Relaxed surfaces of Sr2ZrTiN4 (P4/nmm)

Miller indices refer to the conventional cell with roughly a = 3.9 Å, c = 15.9 Å. A slab's termination, or an adsorbate's site, needn't be the most stable one. Unless it was free, the lattice is the bulk crystal's, which may come from another functional.

A (001) slab (8 N, 4 Sr, 2 Ti and 2 Zr atoms), relaxed in r2SCAN with the first 5 atoms held:
16
Lattice="3.9566 0 0 0 3.9566 0 0 0 29.0593" pbc="T T F"
Zr 0.989 0.989 11.572
N 0.989 0.989 13.598
Sr 2.967 2.967 13.784
Sr 0.989 0.989 16.206
N 2.967 2.967 16.32
Sr 0.989 0.989 7.634
N 2.967 2.967 7.893
Zr 2.967 2.967 9.912
N 2.967 0.989 10.744
N 0.989 2.967 10.744
Ti 2.967 2.967 18.134
N 2.967 0.989 18.787
N 0.989 2.967 18.787
Ti 0.989 0.989 19.437
N 0.989 0.989 21.239
Sr 2.967 2.967 21.339

A (100) slab (24 N, 12 Sr, 6 Ti and 6 Zr atoms), relaxed in r2SCAN:
48
Lattice="3.9566 0 0 0 16.0807 0 0 0 25.2916" pbc="T T F"
N 2.967 8.241 7.459
Zr 0.989 9.11 7.573
N 2.967 0.066 7.823
Sr 0.989 4.937 7.837
Ti 0.989 0.766 7.955
Sr 0.989 13.459 7.96
N 0.989 11.013 8.066
N 0.989 2.532 8.16
N 2.967 5.332 9.404
Zr 2.967 7.386 9.44
N 0.989 8.262 9.524
Sr 2.967 11.018 9.695
N 2.967 13.612 9.672
Ti 2.967 15.454 9.714
Sr 2.967 2.643 9.781
N 0.989 16.076 9.762
N 2.967 7.977 11.587
Zr 0.989 8.842 11.647
N 2.967 0.08 11.681
Ti 0.989 0.685 11.713
Sr 0.989 5.113 11.653
Sr 0.989 13.44 11.692
N 0.989 2.513 11.759
N 0.989 10.838 11.831
N 2.967 5.243 13.46
N 2.967 13.568 13.532
Sr 2.967 2.64 13.6
Zr 2.967 7.238 13.645
Sr 2.967 10.968 13.638
Ti 2.967 15.396 13.578
N 0.989 16 13.611
N 0.989 8.104 13.704
N 2.967 0.005 15.53
Sr 0.989 13.438 15.511
Ti 0.989 0.626 15.578
N 0.989 2.468 15.62
Sr 0.989 5.063 15.597
N 2.967 7.819 15.767
Zr 0.989 8.695 15.852
N 0.989 10.748 15.888
N 2.967 13.549 17.131
N 2.967 5.067 17.226
Sr 2.967 2.622 17.331
Ti 2.967 15.315 17.336
Sr 2.967 11.143 17.455
N 0.989 16.015 17.469
Zr 2.967 6.971 17.719
N 0.989 7.84 17.833

A (102) slab (24 N, 12 Sr, 6 Ti and 6 Zr atoms), relaxed in r2SCAN:
48
Lattice="3.9566 0 0 0 17.9223 0 0 0 25.5498" pbc="T T F"
N 0.989 7.693 8.007
Sr 0.989 11.247 8.106
Sr 0.989 1.74 8.184
Zr 2.967 8.247 8.473
N 0.989 16.74 8.483
Ti 2.967 17.039 8.862
N 0.989 3.972 9.216
N 2.967 10.186 9.247
N 0.989 13.368 9.312
N 2.967 0.877 9.516
Zr 0.989 5.924 9.534
Ti 0.989 15.074 9.847
N 2.967 6.79 9.941
N 2.967 15.701 10.206
Sr 2.967 3.248 10.709
Sr 2.967 12.548 10.74
Sr 0.989 9.406 11.314
Sr 0.989 0.123 11.42
N 0.989 5.797 11.763
N 0.989 14.932 11.937
Zr 2.967 6.595 12.118
Ti 2.967 15.464 12.241
N 0.989 11.744 12.52
N 0.989 2.466 12.697
N 2.967 8.469 12.853
N 2.967 17.113 13.03
Ti 0.989 13.393 13.309
Zr 0.989 4.34 13.431
N 2.967 13.925 13.612
N 2.967 5.138 13.787
Sr 2.967 10.811 14.129
Sr 2.967 1.529 14.236
Sr 0.989 7.686 14.841
Sr 0.989 16.308 14.81
N 0.989 13.156 15.344
N 0.989 4.144 15.608
Ti 2.967 13.783 15.703
Zr 2.967 5.01 16.016
N 0.989 10.057 16.034
N 2.967 15.489 16.237
N 0.989 0.748 16.303
N 2.967 6.962 16.334
Ti 0.989 11.817 16.688
Zr 0.989 2.687 17.077
N 2.967 12.117 17.067
Sr 2.967 9.195 17.366
Sr 2.967 17.61 17.444
N 2.967 3.241 17.543

A (101) slab (24 N, 12 Sr, 6 Ti and 6 Zr atoms), relaxed in r2SCAN:
48
Lattice="3.9566 0 0 0 16.5603 0 0 0 27.3935" pbc="T T F"
Sr 0.989 10.566 7.987
N 0.989 7.111 8.575
N 0.989 12.844 8.788
Zr 2.967 7.74 8.923
Ti 0.989 14.61 8.994
N 2.967 15.316 9.028
N 2.967 9.782 9.318
Sr 0.989 1.376 9.791
Sr 2.967 12.358 10.337
Zr 0.989 5.699 10.423
N 0.989 3.725 10.478
N 2.967 6.619 10.653
N 0.989 14.937 10.927
Ti 2.967 15.551 11.019
N 2.967 0.793 11.424
Sr 0.989 9.449 11.495
Sr 2.967 3.32 12.083
N 0.989 11.974 12.243
N 0.989 6.023 12.633
Ti 0.989 13.763 12.64
N 2.967 14.347 12.739
Zr 2.967 6.877 12.829
N 2.967 8.856 13.174
Sr 0.989 0.467 13.413
Sr 2.967 11.367 13.981
N 0.989 2.977 14.219
Zr 0.989 4.957 14.565
N 0.989 14.047 14.655
N 2.967 5.81 14.76
Ti 2.967 14.631 14.754
N 2.967 16.42 15.151
Sr 0.989 8.513 15.311
Sr 2.967 2.385 15.898
N 0.989 11.04 15.969
Ti 0.989 12.843 16.375
N 2.967 13.457 16.467
N 0.989 5.214 16.74
N 2.967 8.109 16.916
Zr 2.967 6.134 16.971
Sr 0.989 16.036 17.056
Sr 2.967 10.457 17.603
N 0.989 2.052 18.076
N 0.989 13.077 18.365
Ti 2.967 13.784 18.4
Zr 0.989 4.093 18.47
N 2.967 15.55 18.606
N 2.967 4.722 18.819
Sr 2.967 1.268 19.407
